Relaxed surfaces of BePbP2 (I-42d)

Miller indices refer to the conventional cell with roughly a = 5.5 Å, c = 11.1 Å. A slab's termination, or an adsorbate's site, needn't be the most stable one. Unless it was free, the lattice is the bulk crystal's, which may come from another functional.

A (112) slab (8 Be, 16 P and 8 Pb atoms), relaxed in r2SCAN with the first 16 atoms held:
32
Lattice="6.7616 0 0 0 7.7747 0 0 0 24.9679" pbc="T T F"
P 2.397 3.63 10.391
P 5.778 6.089 10.391
P 2.101 0.258 10.812
P 5.482 1.686 10.812
Be 0 0 11.397
Be 3.381 1.944 11.397
Pb 0 3.887 11.397
Pb 3.381 5.831 11.397
P 3.543 2.201 13.571
P 0.162 7.517 13.571
P 6.628 4.145 13.993
P 3.247 5.574 13.993
Pb 4.527 0 14.577
Pb 1.146 1.944 14.577
Be 4.527 3.887 14.577
Be 1.146 5.831 14.577
P 0.376 2.243 7.03
P 3.757 7.475 7.03
Be 1.116 3.893 8.097
Be 4.497 5.825 8.097
Pb 1.504 0.16 8.213
Pb 4.885 1.783 8.213
P 3.241 3.99 8.34
P 6.622 5.728 8.34
P 4.921 3.745 16.667
P 1.541 5.973 16.667
Be 2.435 0.038 17.152
P 4.575 0.172 17.177
P 1.194 1.772 17.177
Be 5.816 1.906 17.152
Pb 2.63 3.929 18.096
Pb 6.011 5.79 18.096

A (100) slab (8 Be, 16 P and 8 Pb atoms), relaxed in r2SCAN with the first 12 atoms held:
32
Lattice="5.4975 0 0 0 11.0649 0 0 0 25.4151" pbc="T T F"
Pb 2.749 0 11.333
Pb 0 2.766 11.333
Be 2.749 5.532 11.333
Be 0 8.299 11.333
P 4.123 6.916 12.343
P 1.739 4.149 12.708
P 1.01 9.682 12.708
P 4.123 1.383 13.072
Be 0 0 14.082
Be 2.749 2.766 14.082
Pb 0 5.532 14.082
Pb 2.749 8.299 14.082
P 3.684 0.773 7.686
P 2.09 10.457 7.711
Pb 5.455 5.655 8.293
Pb 3.106 8.034 8.511
Be 0.027 11.017 8.585
Be 2.973 2.454 8.862
P 1.309 1.403 9.607
P 3.782 4.167 9.851
P 4.583 9.657 9.995
P 1.333 6.931 10.237
P 1.416 1.398 15.178
P 3.663 4.124 15.42
P 4.464 9.7 15.564
P 1.44 6.936 15.809
Be 5.274 7.987 16.553
Be 2.722 5.485 16.83
Pb 5.14 2.502 16.904
Pb 2.792 0.123 17.122
P 0.659 4.924 17.704
P 4.562 6.305 17.729

A (112) slab (16 Be, 32 P and 16 Pb atoms), relaxed in r2SCAN with the first 24 atoms held:
64
Lattice="7.7747 0 0 0 13.5232 0 0 0 27.1427" pbc="T T F"
Be 0 0 11.397
Pb 3.887 0 11.397
Be 1.944 3.381 11.397
Pb 5.831 3.381 11.397
Be 0 6.762 11.397
Pb 3.887 6.762 11.397
Be 1.944 10.142 11.397
Pb 5.831 10.142 11.397
P 2.201 3.219 13.571
P 7.517 6.599 13.571
P 2.201 9.98 13.571
P 7.517 13.361 13.571
P 4.145 0.134 13.993
P 5.574 3.515 13.993
P 4.145 6.895 13.993
P 5.574 10.276 13.993
Pb 0 2.235 14.577
Be 3.887 2.235 14.577
Pb 1.944 5.616 14.577
Be 5.831 5.616 14.577
Pb 0 8.996 14.577
Be 3.887 8.996 14.577
Pb 1.944 12.377 14.577
Be 5.831 12.377 14.577
P 4.344 0.389 7.055
P 2.211 6.257 7.069
P 7.39 9.82 7.052
Be 4.02 12.084 7.704
Pb 1.998 1.63 7.919
Pb 0.007 4.855 7.956
Be 5.729 8.973 7.965
Be 3.925 5.673 8.078
Pb 1.561 8.461 8.15
Pb 7.597 12.222 8.132
P 5.768 6.874 8.327
P 3.836 10.14 8.309
P 4.035 3.534 8.388
Be 5.064 1.603 8.575
P 6.065 1.012 10.353
P 3.629 4.246 10.41
P 6.075 7.581 10.378
P 3.637 10.955 10.358
P 1.715 1.274 10.68
P 0.259 4.689 10.711
P 0.24 11.456 10.725
P 1.65 8.091 10.799
P 3.955 1.998 16.711
P 5.99 5.453 16.774
P 3.681 8.88 16.832
P 5.695 12.243 16.793
P 1.85 12.726 17.144
Be 2.072 1.287 17.17
P 0.297 2.44 17.192
P 2.009 5.461 17.227
P 7.51 9.042 17.18
Be 0.043 4.559 17.251
Be 1.722 8.869 17.539
Be 7.705 12.281 17.48
Pb 4.14 4.144 18.238
P 6.68 10.745 18.249
Pb 5.908 1.081 18.295
P 2.743 7.274 18.253
Pb 5.691 7.441 18.487
Pb 3.737 11.19 18.491

A (101) slab (6 Be, 12 P and 6 Pb atoms), relaxed in r2SCAN with the first 10 atoms held:
24
Lattice="5.4975 0 0 -2.7488 6.1777 0 0 0 28.5746" pbc="T T F"
P 3.759 0.658 11.518
Pb 2.749 4.986 12.133
P 1.374 2.974 13.075
Be 2.749 1.285 13.364
P -1.01 5.613 13.98
Be 0 3.763 14.595
P 4.123 2.075 14.884
Pb 0 0.062 15.826
P 1.01 4.39 16.441
Pb 2.749 2.54 17.057
Pb -0.526 1.593 7.368
P 1.377 5.441 8.138
Be 2.465 3.827 8.848
P 1.709 1.841 8.934
Be 2.77 0.046 9.626
P -1.358 4.547 9.937
Pb 0.021 2.504 10.873
P 1.434 0.559 18.24
Be 0.064 4.908 18.263
P -1.085 3.246 18.951
Be -0.41 1.279 19.081
P 1.315 5.786 19.799
P 2.117 0.434 20.402
Pb 3.26 4.354 21.151

A (116) slab (14 Be, 28 P and 14 Pb atoms), relaxed in r2SCAN with the first 24 atoms held:
56
Lattice="7.7747 0 0 0 12.9078 0 0 0 24.9439" pbc="T T F"
Pb 0 2.371 10.542
Be 3.887 2.371 10.542
Pb 1.944 8.825 10.542
Be 5.831 8.825 10.542
P 0.258 4.953 10.848
P 1.686 11.407 10.848
P 3.63 4.488 11.069
P 6.089 10.941 11.069
Be 1.944 5.313 12.208
Pb 5.831 5.313 12.208
Be 0 11.767 12.208
Pb 3.887 11.767 12.208
P 4.145 1.441 12.515
P 5.574 7.895 12.515
P 7.517 0.975 12.735
P 2.201 7.429 12.735
Pb 1.944 1.801 13.875
Be 5.831 1.801 13.875
Pb 0 8.255 13.875
Be 3.887 8.255 13.875
P 1.686 4.382 14.181
P 0.258 10.836 14.181
P 6.089 3.917 14.402
P 3.63 10.371 14.402
Pb 1.359 2.816 6.845
Pb 0.585 9.27 6.845
P 1.428 5.567 7.141
P 0.516 12.02 7.141
P 7.096 4.962 7.162
P 2.622 11.416 7.162
Be 6.396 3.31 8.095
Be 3.322 9.764 8.095
Pb 3.844 5.57 8.598
Pb 5.874 12.024 8.598
Be 0.157 6.011 8.974
Be 1.787 12.465 8.974
P 5.559 1.853 9.203
P 4.159 8.307 9.203
P 2.169 1.672 9.275
P 7.549 8.126 9.275
Be 0.016 4.764 15.472
Be 1.927 11.218 15.472
Pb 3.915 4.896 15.558
Pb 5.804 11.349 15.558
P 5.641 1.035 15.941
P 4.078 7.489 15.941
P 2.023 0.333 16.07
P 7.696 6.787 16.07
Be 3.695 1.437 16.671
Be 6.024 7.89 16.671
P 0.968 3.472 17.004
P 0.975 9.926 17.004
P 3 3.333 17.504
P 6.718 9.786 17.504
Pb 7.764 1.052 17.729
Pb 1.954 7.506 17.729

A (001) slab (12 Be, 24 P and 12 Pb atoms), relaxed in r2SCAN:
48
Lattice="5.4975 0 0 0 10.9951 0 0 0 31.0173" pbc="T T F"
P 4.703 0.65 7.704
P 0.791 10.347 7.706
Pb 0.435 3.048 8.176
Pb 5.064 7.945 8.172
Be 2.748 10.993 8.698
Be 2.75 5.498 9.499
P 3.945 3.94 9.917
P 1.556 7.055 9.915
P 1.775 1.497 9.958
P 3.718 9.49 9.954
Pb 5.493 10.991 11.236
Be 2.821 2.717 11.394
Pb 0.003 5.498 11.389
Be 2.676 8.276 11.397
P 4.17 1.707 12.749
P 1.424 3.757 12.738
P 4.083 7.239 12.738
P 1.32 9.286 12.749
Be 0.028 2.742 14.118
Be 5.47 8.254 14.126
Pb 2.741 10.993 14.105
Pb 2.758 5.5 14.151
P 1.013 1.369 15.51
P 4.516 4.123 15.509
P 1.013 6.878 15.508
P 4.455 9.621 15.509
Pb 2.758 2.747 16.867
Be 0.028 5.505 16.899
Pb 2.741 8.248 16.913
Be 5.47 10.988 16.892
P 4.083 1.007 18.279
P 1.424 4.489 18.279
P 4.17 6.54 18.268
P 1.32 9.956 18.269
Pb 0.003 2.748 19.628
Be 2.821 5.529 19.624
Be 2.676 10.966 19.62
Pb 5.493 8.25 19.782
P 1.556 1.191 21.102
P 3.945 4.306 21.1
P 1.775 6.749 21.06
P 3.718 9.751 21.063
Be 2.75 2.749 21.518
Be 2.748 8.249 22.319
Pb 5.064 0.301 22.845
Pb 0.435 5.198 22.841
P 4.703 7.597 23.313
P 0.791 8.894 23.311
